Relaxed structures: Fm-3m TiN(100) on Pnma GdGaO3(100)

9 cells of TiN(100) on 2 of GdGaO3(100), with [02-1] along [01-1]; the film is strained by +3.0% and −3.5% in the plane and +0.2% along its normal. The learned potential PET-MAD placed the film on the substrate, for up to three pairs of terminations. DFT then relaxed up to 6 Å on each side of the interface, with the rest of the substrate held and the rest of the film rigid, and the same atoms of each slab alone.

The strained slab of Fm-3m TiN(100) alone (54 N and 54 Ti atoms), relaxed in r2SCAN+rVV10:
108
Lattice="5.2852 7.5784 0 -5.2852 7.5784 0 0 0 24" pbc="T T F"
N -0.359 3.87 6.665
N 1.99 5.554 6.665
N -2.121 6.396 6.665
N 4.339 7.238 6.665
N 0.228 8.08 6.665
N -3.882 8.922 6.665
N 2.577 9.764 6.665
N -1.534 10.606 6.665
N 0.815 12.29 6.665
Ti -0.653 1.764 6.839
Ti 1.696 3.449 6.839
Ti -2.414 4.291 6.839
Ti -0.066 5.975 6.839
Ti -4.176 6.817 6.839
Ti 2.283 7.659 6.839
Ti -1.827 8.501 6.839
Ti 0.522 10.185 6.839
Ti -1.24 12.711 6.839
N -0.653 1.765 8.815
N 1.696 3.449 8.815
N -2.414 4.291 8.815
N -0.065 5.975 8.815
N -4.176 6.817 8.815
N 2.284 7.659 8.815
N -1.827 8.501 8.815
N 0.522 10.185 8.815
N -1.24 12.711 8.815
Ti -0.359 3.87 8.858
Ti 1.99 5.554 8.858
Ti -2.121 6.396 8.859
Ti 4.339 7.238 8.858
Ti 0.228 8.08 8.858
Ti -3.882 8.922 8.859
Ti 2.577 9.764 8.858
Ti -1.533 10.606 8.859
Ti 0.816 12.29 8.859
Ti -0.652 1.765 10.911
Ti 1.697 3.449 10.911
Ti -2.414 4.291 10.911
Ti -0.065 5.975 10.911
Ti -4.175 6.817 10.911
Ti 2.284 7.659 10.911
Ti -1.826 8.501 10.911
Ti 0.522 10.185 10.911
Ti -1.239 12.712 10.911
N -0.359 3.87 10.971
N 1.99 5.554 10.971
N -2.12 6.396 10.971
N 4.34 7.238 10.971
N 0.229 8.08 10.971
N -3.882 8.922 10.971
N 2.578 9.764 10.971
N -1.533 10.606 10.971
N 0.816 12.29 10.971
N -0.651 1.765 13.044
N 1.698 3.449 13.044
N -2.413 4.291 13.044
N -0.064 5.975 13.044
N -4.175 6.817 13.044
N 2.285 7.659 13.044
N -1.826 8.501 13.044
N 0.523 10.185 13.044
N -1.238 12.712 13.044
Ti -0.359 3.871 13.072
Ti 1.99 5.555 13.072
Ti -2.121 6.397 13.072
Ti 4.339 7.239 13.072
Ti 0.228 8.081 13.072
Ti -3.883 8.923 13.072
Ti 2.577 9.765 13.072
Ti -1.534 10.607 13.072
Ti 0.815 12.291 13.072
Ti -0.653 1.764 15.155
Ti 1.696 3.448 15.155
N -0.358 3.869 15.174
Ti -2.415 4.29 15.155
N 1.991 5.553 15.174
Ti -0.066 5.974 15.155
N -2.12 6.395 15.174
Ti -4.177 6.816 15.155
N 4.34 7.237 15.174
Ti 2.283 7.658 15.155
N 0.229 8.079 15.174
Ti -1.828 8.5 15.155
N -3.882 8.921 15.174
N 2.578 9.763 15.174
Ti 0.521 10.184 15.155
N -1.533 10.605 15.174
N 0.816 12.289 15.174
Ti -1.241 12.71 15.155
Ti -0.358 3.868 17.156
Ti 1.991 5.552 17.156
Ti -2.12 6.394 17.156
Ti 4.34 7.236 17.156
Ti 0.229 8.078 17.156
Ti -3.882 8.92 17.156
Ti 2.578 9.762 17.156
Ti -1.533 10.604 17.156
Ti 0.816 12.288 17.156
N -0.651 1.765 17.339
N 1.698 3.449 17.339
N -2.413 4.291 17.339
N -0.064 5.975 17.339
N -4.174 6.817 17.339
N 2.285 7.659 17.339
N -1.825 8.501 17.339
N 0.524 10.185 17.339
N -1.238 12.711 17.339
